Relaxed point defects in LuIn3 (Pm-3m)

Each is one defect in a periodic cell, named by the atoms that it adds and removes. Nearby atoms may have rearranged, and its site needn't be the most stable one. Unless it was free, the lattice is the bulk crystal's, which may come from another functional.

One interstitial H atom (HIn6Lu2), relaxed in r2SCAN with the lattice free:
9
Lattice="-4.6738 0.0692 -4.4729 -0.0693 4.6738 -4.4729 0.0694 -4.6739 -4.4728" pbc="T T T"
H -4.195 0.55 -11.167
In -2.361 -2.359 -8.923
In -2.43 2.315 -8.938
Lu -0.051 -0.049 -8.768
In -2.49 -0.026 -6.694
In -0.163 2.462 -6.694
In -2.284 4.583 -6.694
Lu -0.051 -0.049 -4.621
In -0.097 2.186 -2.221
